Relaxed crystal structures

Ho2ScNi2 (R-3), relaxed in r2SCAN:
{"group": "R-3", "cell": {"a": 8.241, "c": 15.611}, "sites": [["Sc", "3a", 0, 0, 0], ["Sc", "6c", 0, 0, 0.1997], ["Ho", "18f", 0.0911, 0.4062, 0.0728], ["Ni", "18f", 0.3111, 0.2447, 0.1027]]}

ScZr2Ni2 (R-3), relaxed in r2SCAN:
{"group": "R-3", "cell": {"a": 7.97, "c": 14.701}, "sites": [["Sc", "3a", 0, 0, 0], ["Sc", "6c", 0, 0, 0.2091], ["Zr", "18f", 0.0969, 0.4126, 0.0754], ["Ni", "18f", 0.319, 0.2595, 0.0994]]}

HfZr2Ni2 (C2/m), relaxed in r2SCAN:
{"group": "C2/m", "cell": {"a": 12.708, "b": 3.271, "c": 9.042, "beta": 108.24}, "sites": [["Hf", "4i", 0.1341, 0, 1.0001], ["Zr", "4i", 0.4059, 0, 0.3324], ["Zr", "4i", 0.1465, 0, 0.3825], ["Ni", "4i", 0.5321, 0, 0.1472], ["Ni", "4i", 0.7446, 0, 0.2266]]}

Hf2ZrNi2 (C2/m), relaxed in r2SCAN:
{"group": "C2/m", "cell": {"a": 12.719, "b": 3.262, "c": 8.982, "beta": 108.8}, "sites": [["Zr", "4i", 0.1349, 0, 0.0032], ["Hf", "4i", 0.4072, 0, 0.3352], ["Hf", "4i", 0.1446, 0, 0.3849], ["Ni", "4i", 0.5325, 0, 0.15], ["Ni", "4i", 0.7449, 0, 0.239]]}

ScZr2Ni2 (C2/m), relaxed in r2SCAN:
{"group": "C2/m", "cell": {"a": 12.441, "b": 3.343, "c": 8.97, "beta": 105.41}, "sites": [["Sc", "4i", 0.1335, 0, -0.0009], ["Zr", "4i", 0.408, 0, 0.3341], ["Zr", "4i", 0.1496, 0, 0.3822], ["Ni", "4i", 0.5357, 0, 0.1479], ["Ni", "4i", 0.7493, 0, 0.2363]]}

HfTi2Ni2 (C2/m), relaxed in r2SCAN:
{"group": "C2/m", "cell": {"a": 12.43, "b": 3.084, "c": 8.502, "beta": 108.32}, "sites": [["Hf", "4i", 0.1341, 0, -0.0056], ["Ti", "4i", 0.4117, 0, 0.3481], ["Ti", "4i", 0.1482, 0, 0.3914], ["Ni", "4i", 0.5362, 0, 0.1626], ["Ni", "4i", 0.7518, 0, 0.2462]]}

Zr2TiNi2 (Pnnm), relaxed in r2SCAN:
{"group": "Pnnm", "cell": {"a": 11.826, "b": 8.835, "c": 3.219}, "sites": [["Zr", "4g", 0.1299, 0.1714, 0], ["Ti", "4g", 0.4045, 0.3782, 0], ["Zr", "4g", 0.1404, 0.5618, 0], ["Ni", "4g", 0.2507, 0.8648, 0], ["Ni", "4g", 0.4695, 0.8636, 0]]}

HfZr2Ni2 (Pnnm), relaxed in r2SCAN:
{"group": "Pnnm", "cell": {"a": 12.058, "b": 9.051, "c": 3.274}, "sites": [["Zr", "4g", 0.1424, 0.1822, 0], ["Zr", "4g", 0.4058, 0.3748, 0], ["Hf", "4g", 0.1357, 0.557, 0], ["Ni", "4g", 0.2574, 0.8727, 0], ["Ni", "4g", 0.4679, 0.8687, 0]]}

Sc2ZrNi2 (C2/m), relaxed in r2SCAN:
{"group": "C2/m", "cell": {"a": 12.876, "b": 3.276, "c": 9.027, "beta": 106.88}, "sites": [["Zr", "4i", 0.1331, 0, 0.9998], ["Sc", "4i", 0.4056, 0, 0.3308], ["Sc", "4i", 0.1473, 0, 0.3728], ["Ni", "4i", 0.5319, 0, 0.1485], ["Ni", "4i", 0.7456, 0, 0.2214]]}

HfZr2Ni2 (P4/mbm), relaxed in r2SCAN:
{"group": "P4/mbm", "cell": {"a": 7.293, "c": 3.297}, "sites": [["Hf", "2a", 0, 0, 0], ["Zr", "4h", 0.1679, 0.6679, 0.5], ["Ni", "4g", 0.3753, 0.8753, 0]]}
